Relaxed crystal structures

Li4CaMg8 (I4/mmm), relaxed in r2SCAN+rVV10:
{"group": "I4/mmm", "cell": {"a": 10.292, "c": 5.568}, "sites": [["Li", "8f", 0.25, 0.25, 0.25], ["Ca", "2a", 0, 0, 0], ["Mg", "8i", 0.3544, 0, 0], ["Mg", "8j", 0.2848, 0.5, 0]]}

LiMg8Ge4 (Pm-3m), relaxed in r2SCAN+rVV10:
{"group": "Pm-3m", "cell": {"a": 6.416}, "sites": [["Li", "1a", 0, 0, 0], ["Mg", "8g", 0.2553, 0.2553, 0.2553], ["Ge", "1b", 0.5, 0.5, 0.5], ["Ge", "3d", 0.5, 0, 0]]}

YMg4Pd (Pmma), relaxed in r2SCAN+rVV10:
{"group": "Pmma", "cell": {"a": 8.692, "b": 4.15, "c": 7.39}, "sites": [["Y", "2e", 0.25, 0, 0.4039], ["Mg", "2a", 0, 0, 0], ["Mg", "2f", 0.25, 0.5, 0.0496], ["Mg", "4j", 0.06, 0.5, 0.6946], ["Pd", "2e", 0.25, 0, 0.7939]]}

Mg5Rh6Sb (Immm), relaxed in r2SCAN+rVV10:
{"group": "Immm", "cell": {"a": 4.38, "b": 6.191, "c": 13.118}, "sites": [["Mg", "2a", 0, 0, 0], ["Mg", "4i", 0, 0, 0.328], ["Mg", "4j", 0.5, 0, 0.1665], ["Rh", "4h", 0, 0.2449, 0.5], ["Rh", "8l", 0, 0.2528, 0.1644], ["Sb", "2d", 0.5, 0, 0.5]]}

Mg2Pt3In (P4/mmm), relaxed in r2SCAN+rVV10:
{"group": "P4/mmm", "cell": {"a": 2.97, "c": 10.877}, "sites": [["In", "1a", 0, 0, 0], ["Mg", "2g", 0, 0, 0.3407], ["Pt", "2h", 0.5, 0.5, 0.1749], ["Pt", "1d", 0.5, 0.5, 0.5]]}

Mg4In5Ga (P-1), relaxed in r2SCAN+rVV10:
{"group": "P-1", "cell": {"a": 5.443, "b": 6.283, "c": 7.11, "alpha": 76.3, "beta": 74.99, "gamma": 74.31}, "sites": [["Mg", "2i", 0.1979, 0.7965, 0.6069], ["Mg", "2i", 0.399, 0.6056, 0.1917], ["In", "1a", 0, 0, 0], ["In", "2i", 0.2028, 0.3086, 0.6019], ["In", "2i", 0.3911, 0.109, 0.2058], ["Ga", "1c", 0, 0.5, 0]]}

YMg4Pd (Cmcm), relaxed in r2SCAN+rVV10:
{"group": "Cmcm", "cell": {"a": 3.835, "b": 17.283, "c": 8.153}, "sites": [["Y", "4c", 0, 0.123, 0.25], ["Pd", "4c", 0, 0.7512, 0.25], ["Mg", "8f", 0, 0.3124, 0.0576], ["Mg", "4c", 0, 0.919, 0.25], ["Mg", "4b", 0, 0.5, 0]]}
